Relaxed structures: I-4 Hg2GeSe4(001) on Fd-3m Si(100)

4 cells of Hg2GeSe4(001) on 9 of Si(100), with [100] along [011]; the film is strained by +0.6% and +0.6% in the plane and +0.0% along its normal. The learned potential PET-MAD placed the film on the substrate, for up to three pairs of terminations. DFT then relaxed up to 6 Å on each side of the interface, with the rest of the substrate held and the rest of the film rigid, and the same atoms of each slab alone.

The interface (16 Ge, 18 H, 32 Hg, 64 Se and 153 Si atoms), relaxed in r2SCAN+rVV10:
283
Lattice="11.5209 0 0 0 11.5209 0 0 0 60.48" pbc="T T F"
H 1.923 1.66 7.552
H 5.763 1.66 7.552
H 9.603 1.66 7.552
H 1.923 5.5 7.552
H 5.763 5.5 7.552
H 9.603 5.5 7.552
H 1.923 9.34 7.552
H 5.763 9.34 7.552
H 9.603 9.34 7.552
H 1.915 3.691 8.702
H 5.755 3.691 8.702
H 9.595 3.691 8.702
H 1.915 7.531 8.702
H 5.755 7.531 8.702
H 9.595 7.531 8.702
H 1.915 11.371 8.702
H 5.755 11.371 8.702
H 9.595 11.371 8.702
Si 1.92 2.223 8.926
Si 5.76 2.223 8.926
Si 9.6 2.223 8.926
Si 1.92 6.063 8.926
Si 5.76 6.063 8.926
Si 9.6 6.063 8.926
Si 1.92 9.904 8.926
Si 5.76 9.904 8.926
Si 9.6 9.904 8.926
Si 3.839 1.896 10.217
Si 7.679 1.896 10.217
Si 11.52 1.896 10.217
Si 3.839 5.736 10.217
Si 7.679 5.736 10.217
Si 11.52 5.736 10.217
Si 3.839 9.576 10.217
Si 7.679 9.576 10.217
Si 11.52 9.576 10.217
Si 0 3.818 11.573
Si 3.841 3.818 11.573
Si 7.681 3.818 11.573
Si 0 7.658 11.573
Si 3.841 7.658 11.573
Si 7.681 7.658 11.573
Si 0 11.498 11.573
Si 3.841 11.498 11.573
Si 7.681 11.498 11.573
Si 1.92 0.002 12.929
Si 5.76 0.002 12.929
Si 9.6 0.002 12.929
Si 1.92 3.842 12.929
Si 5.76 3.842 12.929
Si 9.6 3.842 12.929
Si 1.92 7.683 12.929
Si 5.76 7.683 12.929
Si 9.6 7.683 12.929
Si 1.92 1.92 14.284
Si 5.76 1.92 14.284
Si 9.601 1.92 14.284
Si 1.92 5.76 14.284
Si 5.76 5.76 14.284
Si 9.601 5.76 14.284
Si 1.92 9.601 14.284
Si 5.76 9.601 14.284
Si 9.601 9.601 14.284
Si 0 1.92 15.642
Si 3.84 1.92 15.642
Si 7.681 1.92 15.642
Si 0 5.76 15.642
Si 3.84 5.76 15.642
Si 7.681 5.76 15.642
Si 0 9.601 15.642
Si 3.84 9.601 15.642
Si 7.681 9.601 15.642
Si 0 0 17
Si 3.84 0 17
Si 7.681 0 17
Si 0 3.84 17
Si 3.84 3.84 17
Si 7.681 3.84 17
Si 0 7.681 17
Si 3.84 7.681 17
Si 7.681 7.681 17
Si 1.92 0 18.357
Si 5.76 0 18.357
Si 9.601 0 18.357
Si 1.92 3.84 18.357
Si 5.76 3.84 18.357
Si 9.601 3.84 18.357
Si 1.92 7.681 18.357
Si 5.76 7.681 18.357
Si 9.601 7.681 18.357
Si 1.92 1.92 19.715
Si 5.76 1.92 19.715
Si 9.601 1.92 19.715
Si 1.92 5.76 19.715
Si 5.76 5.76 19.715
Si 9.601 5.76 19.715
Si 1.92 9.601 19.715
Si 5.76 9.601 19.715
Si 9.601 9.601 19.715
Si 0 1.92 21.073
Si 3.84 1.92 21.073
Si 7.681 1.92 21.073
Si 0 5.76 21.073
Si 3.84 5.76 21.073
Si 7.681 5.76 21.073
Si 0 9.601 21.073
Si 3.84 9.601 21.073
Si 7.681 9.601 21.073
Si 0 0 22.43
Si 3.84 0 22.43
Si 7.681 0 22.43
Si 0 3.84 22.43
Si 3.84 3.84 22.43
Si 7.681 3.84 22.43
Si 0 7.681 22.43
Si 3.84 7.681 22.43
Si 7.681 7.681 22.43
Si 1.92 0 23.788
Si 5.76 0 23.788
Si 9.601 0 23.788
Si 1.92 3.84 23.788
Si 5.76 3.84 23.788
Si 9.601 3.84 23.788
Si 1.92 7.681 23.788
Si 5.76 7.681 23.788
Si 9.601 7.681 23.788
Si 1.92 1.92 25.146
Si 5.76 1.92 25.146
Si 9.601 1.92 25.146
Si 1.92 5.76 25.146
Si 5.76 5.76 25.146
Si 9.601 5.76 25.146
Si 1.92 9.601 25.146
Si 5.76 9.601 25.146
Si 9.601 9.601 25.146
Si 11.512 1.856 26.545
Si 3.839 1.98 26.498
Si 7.697 1.958 26.491
Si 7.693 5.697 26.494
Si 3.842 5.766 26.465
Si 3.828 9.541 26.466
Si 7.687 9.572 26.502
Si 11.513 9.675 26.524
Si 11.516 5.789 26.573
Si 3.8 11.498 27.702
Si 7.704 0.028 27.786
Si 7.681 7.602 27.821
Si 0.051 3.774 27.872
Si 7.718 3.823 27.942
Si 3.868 3.928 27.884
Si 3.811 7.631 27.854
Si 11.463 7.813 27.908
Si 11.468 11.502 28.061
Si 5.724 0.043 28.985
Si 2.049 0.021 29.249
Si 5.764 7.592 29.164
Si 1.9 7.689 29.221
Si 1.962 3.847 29.284
Si 9.684 3.793 29.283
Si 5.783 3.906 29.292
Si 9.505 7.721 29.308
Si 9.407 11.476 29.411
Si 6.089 9.625 30.226
Si 5.193 1.891 30.322
Si 2.814 1.948 30.45
Si 1.183 5.787 30.423
Si 10.277 5.782 30.412
Si 2.338 9.603 30.529
Si 8.544 9.527 30.603
Si 9.733 1.909 30.715
Si 6.105 5.811 30.656
Se 4.323 9.636 31.811
Hg 0.104 0.87 31.963
Se 0.576 9.73 31.972
Hg 6.111 0.98 32.408
Se 8.475 2.373 32.619
Se 9.479 5.536 32.568
Se 4.872 5.739 32.58
Se 1.652 6.288 32.568
Se 2.353 2.228 32.716
Se 8.775 9.519 32.945
Ge 9.586 7.455 34.009
Hg 0.678 4.53 34.069
Ge 4.116 1.126 34.221
Ge 10.05 1.145 34.21
Hg 6.515 4.8 34.411
Hg 1.738 9.624 34.381
Hg 6.487 10.64 34.434
Ge 3.659 7.738 34.459
Se 5.445 2.665 35.608
Se 11.205 2.848 35.627
Se 11.229 8.18 35.595
Se 8.215 6.349 35.689
Se 5.612 8.494 35.694
Se 2.478 0.239 35.765
Se 8.456 0.495 35.901
Se 2.653 6.153 35.879
Hg 9.857 10.058 37.007
Hg 4.051 4.343 37.13
Hg 9.682 4.485 37.089
Hg 4.08 10.087 37.208
Se 0.044 0.099 38.427
Se 5.804 0.099 38.427
Se 2.279 2.885 38.421
Se 8.039 2.885 38.421
Se 0.044 5.86 38.427
Se 5.804 5.86 38.427
Se 2.279 8.646 38.421
Se 8.039 8.646 38.421
Hg 4.039 1.494 39.911
Hg 9.8 1.494 39.911
Ge 1.162 4.371 39.91
Ge 6.923 4.371 39.91
Hg 4.039 7.254 39.911
Hg 9.8 7.254 39.911
Ge 1.162 10.132 39.91
Ge 6.923 10.132 39.91
Se 5.437 3.255 41.397
Se 11.197 3.255 41.397
Se 2.649 5.487 41.397
Se 8.41 5.487 41.397
Se 5.437 9.015 41.397
Se 11.197 9.015 41.397
Se 2.649 11.248 41.397
Se 8.41 11.248 41.397
Hg 1.164 1.492 42.742
Hg 6.925 1.492 42.742
Hg 1.164 7.253 42.742
Hg 6.925 7.253 42.742
Se 5.159 0.005 44.084
Se 10.919 0.005 44.084
Se 2.924 2.98 44.09
Se 8.684 2.98 44.09
Se 5.159 5.765 44.084
Se 10.919 5.765 44.084
Se 2.924 8.74 44.09
Se 8.684 8.74 44.09
Ge 4.042 1.491 45.573
Ge 9.803 1.491 45.573
Hg 1.159 4.374 45.574
Hg 6.92 4.374 45.574
Ge 4.042 7.252 45.573
Ge 9.803 7.252 45.573
Hg 1.159 10.134 45.574
Hg 6.92 10.134 45.574
Se 2.557 0.374 47.061
Se 8.317 0.374 47.061
Se 5.529 2.607 47.06
Se 11.29 2.607 47.06
Se 2.557 6.135 47.061
Se 8.317 6.135 47.061
Se 5.529 8.368 47.06
Se 11.29 8.368 47.06
Hg 4.045 4.372 48.405
Hg 9.805 4.372 48.405
Hg 4.045 10.133 48.405
Hg 9.805 10.133 48.405
Se 0.004 0.157 49.721
Se 5.764 0.157 49.721
Se 2.33 2.826 49.719
Se 8.09 2.826 49.719
Se 0.141 5.799 49.725
Se 5.902 5.799 49.725
Se 2.188 8.703 49.72
Se 7.948 8.703 49.72
Hg 4.045 7.25 50.928
Hg 9.806 7.25 50.928
Ge 1.142 4.188 51.237
Ge 6.903 4.188 51.237
Ge 1.191 10.315 51.234
Ge 6.952 10.315 51.234
Hg 4.047 1.495 51.44
Hg 9.808 1.495 51.44
Se 2.771 5.387 52.663
Se 8.531 5.387 52.663
Se 5.325 9.115 52.662
Se 11.085 9.115 52.662
Se 5.555 3.173 52.795
Se 11.315 3.173 52.795
Se 2.544 11.33 52.789
Se 8.305 11.33 52.789
Hg 1.165 7.249 52.908
Hg 6.926 7.249 52.908

The strained slab of I-4 Hg2GeSe4(001) alone (16 Ge, 32 Hg and 64 Se atoms), relaxed in r2SCAN+rVV10:
112
Lattice="11.5209 0 0 0 11.5209 0 0 0 33.6" pbc="T T F"
Hg 1.15 1.492 6.653
Hg 6.91 1.492 6.65
Se 5.184 5.866 6.704
Se 10.94 5.862 6.702
Se 2.87 8.627 6.699
Se 8.63 8.626 6.7
Se 3.011 3.102 6.886
Se 8.772 3.1 6.884
Se 5.046 11.405 6.884
Se 10.808 11.403 6.883
Ge 4.032 7.254 8.178
Ge 9.79 7.251 8.179
Ge 4.026 1.49 8.383
Ge 9.789 1.49 8.382
Hg 0.999 4.777 8.386
Hg 6.753 4.77 8.389
Hg 1.32 9.763 8.383
Hg 7.083 9.765 8.385
Se 2.486 0.366 9.787
Se 8.248 0.365 9.785
Se 5.581 2.616 9.77
Se 11.34 2.618 9.77
Se 2.626 6.194 9.839
Se 8.385 6.19 9.839
Se 5.452 8.315 9.824
Se 11.212 8.313 9.823
Hg 4.045 4.346 11.125
Hg 9.806 4.345 11.123
Hg 4.029 10.142 11.122
Hg 9.791 10.141 11.122
Se 0.031 0.098 12.469
Se 5.792 0.098 12.469
Se 2.266 2.883 12.463
Se 8.027 2.883 12.463
Se 0.031 5.858 12.469
Se 5.792 5.858 12.469
Se 2.266 8.644 12.463
Se 8.027 8.644 12.463
Hg 4.027 1.492 13.953
Hg 9.787 1.492 13.953
Ge 1.15 4.369 13.952
Ge 6.91 4.369 13.952
Hg 4.027 7.252 13.953
Hg 9.787 7.252 13.953
Ge 1.15 10.13 13.952
Ge 6.91 10.13 13.952
Se 5.425 3.253 15.44
Se 11.185 3.253 15.44
Se 2.637 5.485 15.439
Se 8.397 5.485 15.439
Se 5.425 9.013 15.44
Se 11.185 9.013 15.44
Se 2.637 11.246 15.439
Se 8.397 11.246 15.439
Hg 1.152 1.49 16.784
Hg 6.912 1.49 16.784
Hg 1.152 7.251 16.784
Hg 6.912 7.251 16.784
Se 5.146 0.003 18.126
Se 10.907 0.003 18.126
Se 2.912 2.978 18.132
Se 8.672 2.978 18.132
Se 5.146 5.763 18.126
Se 10.907 5.763 18.126
Se 2.912 8.738 18.132
Se 8.672 8.738 18.132
Ge 4.03 1.489 19.615
Ge 9.79 1.489 19.615
Hg 1.147 4.372 19.616
Hg 6.907 4.372 19.616
Ge 4.03 7.25 19.615
Ge 9.79 7.25 19.615
Hg 1.147 10.132 19.616
Hg 6.907 10.132 19.616
Se 2.544 0.373 21.103
Se 8.305 0.373 21.103
Se 5.517 2.605 21.102
Se 11.278 2.605 21.102
Se 2.544 6.133 21.103
Se 8.305 6.133 21.103
Se 5.517 8.366 21.102
Se 11.278 8.366 21.102
Hg 4.032 4.37 22.447
Hg 9.793 4.37 22.447
Hg 4.032 10.131 22.447
Hg 9.793 10.131 22.447
Se 5.752 0.155 23.763
Se 11.512 0.155 23.763
Se 2.317 2.825 23.761
Se 8.078 2.825 23.761
Se 0.129 5.797 23.768
Se 5.889 5.797 23.768
Se 2.175 8.701 23.762
Se 7.936 8.701 23.762
Hg 4.033 7.249 24.97
Hg 9.793 7.249 24.97
Ge 1.13 4.186 25.279
Ge 6.89 4.186 25.279
Ge 1.179 10.313 25.276
Ge 6.939 10.313 25.276
Hg 4.035 1.493 25.482
Hg 9.795 1.493 25.482
Se 2.758 5.385 26.705
Se 8.519 5.385 26.705
Se 5.312 9.114 26.704
Se 11.073 9.114 26.704
Se 5.542 3.171 26.837
Se 11.303 3.171 26.837
Se 2.532 11.328 26.831
Se 8.292 11.328 26.831
Hg 1.153 7.247 26.95
Hg 6.913 7.247 26.95
